Relaxed crystal structures

BaSrIn2Se5 (I4/mcm), relaxed in r2SCAN:
{"group": "I4/mcm", "cell": {"a": 7.333, "c": 20.896}, "sites": [["Ba", "4b", 0, 0.5, 0.25], ["Sr", "4d", 0, 0.5, 0], ["In", "8f", 0, 0, 0.1249], ["Se", "4a", 0, 0, 0.25], ["Se", "16l", 0.2026, 0.7026, 0.1044]]}

BaSrIn2Se5 (Pbca), relaxed in r2SCAN:
{"group": "Pbca", "cell": {"a": 13.621, "b": 13.132, "c": 12.173}, "sites": [["Ba", "8c", 0.1928, 0.2473, 0.251], ["Sr", "8c", 0.199, 0.9755, -0.0004], ["In", "8c", -0.0459, 0.2987, -0.0568], ["In", "8c", -0.0257, 0.0302, 0.7298], ["Se", "8c", 0.0267, 0.1142, 0.917], ["Se", "8c", -0.0422, 0.1525, 0.2353], ["Se", "8c", 0.0768, 0.3958, 0.0688], ["Se", "8c", 0.2763, 0.2232, 0.002], ["Se", "8c", 0.2873, 1.01, 0.76]]}

BaSrIn2Se5 (Cmc21), relaxed in r2SCAN:
{"group": "Cmc2_1", "cell": {"a": 4.152, "b": 19.276, "c": 12.96}, "sites": [["Ba", "4a", 0, 0.6128, 0.318], ["Sr", "4a", 0, 0.3728, 0.1957], ["In", "4a", 0, 0.7234, -0.0238], ["In", "4a", 0, 0.0576, 0.0502], ["Se", "4a", 0, 0.1881, 0.1185], ["Se", "4a", 0, 0.2151, 0.835], ["Se", "4a", 0, 0.5477, -0.0668], ["Se", "4a", 0, 0.8566, 0.011], ["Se", "4a", 0, 0.9949, 0.2219]]}

BaSrIn2Se5 (Cmc21), relaxed in r2SCAN:
{"group": "Cmc2_1", "cell": {"a": 4.219, "b": 19.76, "c": 13.497}, "sites": [["Ba", "4a", 0, 0.6116, 0.318], ["Sr", "4a", 0, 0.3777, 0.2479], ["In", "4a", 0, 0.2529, 0.0101], ["In", "4a", 0, 0.0493, 0.0619], ["Se", "4a", 0, 0.1668, 0.1493], ["Se", "4a", 0, 0.2193, 0.8303], ["Se", "4a", 0, 0.5312, -0.0477], ["Se", "4a", 0, 0.8386, 0.0325], ["Se", "4a", 0, 0.9934, 0.2346]]}

BaSrIn2Se5 (Pna21), relaxed in r2SCAN:
{"group": "Pna2_1", "cell": {"a": 14.954, "b": 6.626, "c": 11.788}, "sites": [["Sr", "4a", 0.3493, 0.456, 0.99], ["Ba", "4a", 0.5379, 0.0454, 0.2472], ["In", "4a", 0.2802, -0.0129, 0.1573], ["In", "4a", 0.3604, 0.505, 0.3606], ["Se", "4a", 0.1654, 0.198, 0.0483], ["Se", "4a", 0.2436, 0.6185, 0.207], ["Se", "4a", 0.1771, 0.6193, 0.8599], ["Se", "4a", 0.4155, -0.0126, 0.022], ["Se", "4a", 0.5186, 0.5419, 0.2832]]}

BaSrIn2Se5 (Cc), relaxed in r2SCAN:
{"group": "Cc", "cell": {"a": 13.273, "b": 7.766, "c": 11.77, "beta": 78.47}, "sites": [["Sr", "4a", 0.185, 0.6251, 0.125], ["Ba", "4a", 0.8326, 0.375, 0.7775], ["In", "4a", 0.0924, 0.0968, 0.0402], ["In", "4a", 0.942, 0.898, 0.8585], ["Se", "4a", 0.0224, 0.3248, 0.1988], ["Se", "4a", 0.9809, 0.8149, 0.0599], ["Se", "4a", 0.0548, 0.1773, 0.8377], ["Se", "4a", 0.2729, -0.0153, 0.0435], ["Se", "4a", 0.7557, 0.9842, 0.8634]]}

BaSrIn2Se5 (P21/c), relaxed in r2SCAN:
{"group": "P2_1/c", "cell": {"a": 6.999, "b": 12.946, "c": 12.32, "beta": 90.78}, "sites": [["Ba", "4e", 0.4006, 0.248, 0.2481], ["Sr", "2b", 0.5, 0, 0], ["Sr", "2d", 0.5, 0, 0.5], ["In", "4e", -0.0728, 0.2731, -0.048], ["In", "4e", -0.0325, 0.0227, 0.7446], ["Se", "4e", 0.1262, 0.1057, 0.9168], ["Se", "4e", -0.0891, 0.1656, 0.2499], ["Se", "4e", 0.1335, 0.3909, 0.0783], ["Se", "4e", 0.5762, 0.2508, -0.0005], ["Se", "4e", 0.6003, 0.0118, 0.7495]]}

BaSrIn2Se5 (Cmcm), relaxed in r2SCAN:
{"group": "Cmcm", "cell": {"a": 13.96, "b": 14.29, "c": 11.896}, "sites": [["Ba", "8e", 0.3374, 0, 0.5], ["Sr", "8g", 0.3334, 0.7439, 0.25], ["In", "8g", 0.1389, 0.9567, 0.25], ["In", "8f", 0, 0.7567, 0.4198], ["Se", "4c", 0, 0.075, 0.25], ["Se", "4c", 0, 0.6481, 0.25], ["Se", "16h", 0.1658, 0.8446, 0.4219], ["Se", "8g", 0.2829, 0.0632, 0.25], ["Se", "8f", 0, 0.6541, 0.5984]]}

BaSrIn2Se5 (Pca21), relaxed in r2SCAN:
{"group": "Pca2_1", "cell": {"a": 12.967, "b": 6.992, "c": 12.295}, "sites": [["Ba", "4a", 0.2477, 0.4002, 0.251], ["Sr", "4a", 1.0075, 0.51, 0.0011], ["In", "4a", 0.2776, -0.0722, -0.0439], ["In", "4a", 0.0234, -0.0335, 0.7526], ["Se", "4a", 0.1079, 0.1231, 0.9239], ["Se", "4a", 0.1651, -0.0857, 0.2522], ["Se", "4a", 0.3919, 0.1339, 0.0845], ["Se", "4a", 0.256, 0.5745, 0.0017], ["Se", "4a", 0.0121, 0.5987, 0.7508]]}
